Relaxed point defects in YAgSn (F-43m)

Each is one defect in a periodic cell, named by the atoms that it adds and removes. Nearby atoms may have rearranged, and its site needn't be the most stable one. Unless it was free, the lattice is the bulk crystal's, which may come from another functional.

One Y vacancy (Ag16Sn16Y15), relaxed in r2SCAN:
47
Lattice="-6.7112 6.7112 -6.7112 6.7112 6.7112 -6.7112 6.7112 -6.7112 -6.7112" pbc="T T T"
Ag 5.051 5.051 -18.458
Ag 8.372 5.036 -15.083
Ag 5.036 8.372 -15.083
Sn 3.356 3.356 -13.525
Sn 6.646 0.065 -13.357
Sn 0.065 6.646 -13.357
Y 3.211 0.115 -13.307
Y 0.115 3.211 -13.307
Y 6.596 3.5 -13.307
Y 3.5 6.596 -13.307
Ag 8.387 1.661 -11.762
Ag 1.661 8.387 -11.762
Ag 2.259 2.259 -11.164
Ag 4.453 4.453 -11.164
Y 0.115 0.115 -10.211
Y 6.596 6.596 -10.211
Sn 3.356 -0.103 -10.067
Sn 10.067 0 -10.067
Sn -0.103 3.356 -10.067
Sn 6.814 3.356 -10.067
Sn 3.356 6.814 -10.067
Sn 0 10.067 -10.067
Y 6.596 0.115 -9.923
Y 0.115 6.596 -9.923
Ag 4.453 2.259 -8.97
Ag 2.259 4.453 -8.97
Ag 5.051 -5.036 -8.372
Ag 8.372 -1.661 -8.387
Ag -5.036 5.051 -8.372
Ag -1.661 8.372 -8.387
Sn 0.065 0.065 -6.776
Y 3.5 0.115 -6.827
Y 6.596 3.211 -6.827
Y 0.115 3.5 -6.827
Y 3.211 6.596 -6.827
Sn 6.646 6.646 -6.776
Sn 3.356 -3.356 -6.711
Sn -3.356 3.356 -6.711
Sn 3.356 3.356 -6.609
Ag 5.036 -1.661 -5.051
Ag -1.661 5.036 -5.051
Ag 1.661 1.661 -5.036
Y 3.356 -3.356 -3.356
Sn 3.356 0 -3.356
Y -3.356 3.356 -3.356
Sn 0 3.356 -3.356
Y 3.356 3.356 -3.356

One Ag vacancy (Ag15Sn16Y16), relaxed in r2SCAN:
47
Lattice="-6.7112 6.7112 -6.7112 6.7112 6.7112 -6.7112 6.7112 -6.7112 -6.7112" pbc="T T T"
Ag 5.051 5.051 -18.431
Y 3.361 3.361 -16.779
Sn 6.712 3.37 -16.779
Sn 3.37 6.712 -16.779
Ag 8.365 5.051 -15.118
Ag 5.051 8.365 -15.118
Sn 6.697 0.001 -13.421
Sn 3.371 3.371 -13.438
Y 6.712 3.361 -13.428
Sn 0.001 6.697 -13.421
Y 3.361 6.712 -13.428
Y 3.19 0.166 -13.257
Y 0.166 3.19 -13.257
Ag 8.389 1.678 -11.745
Ag 5.016 5.016 -11.72
Ag 1.678 8.389 -11.745
Y 0.166 0.166 -10.233
Y 3.19 3.19 -10.233
Y 3.361 -3.356 -10.061
Sn 6.712 -3.357 -10.052
Sn 3.371 -0.015 -10.052
Y 6.712 -0.006 -10.061
Y -3.356 3.361 -10.061
Sn -0.015 3.371 -10.052
Sn 6.697 3.354 -10.068
Sn -3.357 6.712 -10.052
Y -0.006 6.712 -10.061
Sn 3.354 6.697 -10.068
Y 6.706 6.706 -10.068
Ag 5.051 -5.009 -8.372
Ag 8.365 -1.695 -8.372
Ag 5.016 1.702 -8.406
Ag 1.702 5.016 -8.406
Ag -5.009 5.051 -8.372
Ag -1.695 8.365 -8.372
Sn 3.37 -3.357 -6.71
Sn 0.001 0.001 -6.726
Y 3.361 -0.006 -6.71
Sn -3.357 3.37 -6.71
Y -0.006 3.361 -6.71
Sn 3.354 3.354 -6.726
Y 6.706 3.355 -6.717
Y 3.355 6.706 -6.717
Sn 6.696 6.696 -6.726
Ag 5.051 -1.695 -5.058
Ag -1.695 5.051 -5.058
Ag 1.678 1.678 -5.033

One Sn vacancy (Ag16Sn15Y16), relaxed in r2SCAN:
47
Lattice="-6.7112 6.7112 -6.7112 6.7112 6.7112 -6.7112 6.7112 -6.7112 -6.7112" pbc="T T T"
Sn 3.346 3.346 -13.446
Y 6.711 3.356 -13.422
Y 3.356 6.711 -13.422
Ag 5.02 5.02 -11.751
Ag 1.678 1.678 -11.745
Ag 8.383 1.692 -11.731
Ag 1.692 8.383 -11.731
Sn 3.346 -0.023 -10.076
Y 6.711 0 -10.067
Sn 10.076 0.023 -10.076
Sn -0.023 3.346 -10.076
Y 3.344 3.344 -10.079
Sn 6.688 3.365 -10.057
Y 0 6.711 -10.067
Sn 3.365 6.688 -10.057
Sn 0.023 10.076 -10.076
Y 0 0 -10.025
Ag 1.692 -1.692 -8.383
Ag 8.403 -1.672 -8.403
Ag -1.692 1.692 -8.383
Ag 5.02 1.672 -8.403
Ag 1.672 5.02 -8.403
Ag -1.672 8.403 -8.403
Sn 3.365 -3.365 -6.688
Y 6.711 -3.314 -6.711
Sn 0 0 -6.711
Y 3.356 0 -6.711
Sn 6.711 0 -6.711
Y 6.711 3.314 -6.711
Sn -3.365 3.365 -6.688
Y 0 3.356 -6.711
Sn 3.365 3.365 -6.734
Y -3.314 6.711 -6.711
Sn 0 6.711 -6.711
Y 3.314 6.711 -6.711
Ag 5.02 -1.672 -5.02
Ag 1.692 1.692 -5.039
Ag -1.672 5.02 -5.02
Ag 5.034 5.034 -5.034
Y 0 0 -3.398
Y 3.368 3.368 -3.368
Y 3.344 -3.344 -3.344
Sn 3.346 0.023 -3.346
Y -3.344 3.344 -3.344
Sn 0.023 3.346 -3.346
Ag 1.678 -1.678 -1.678
Ag -1.678 1.678 -1.678
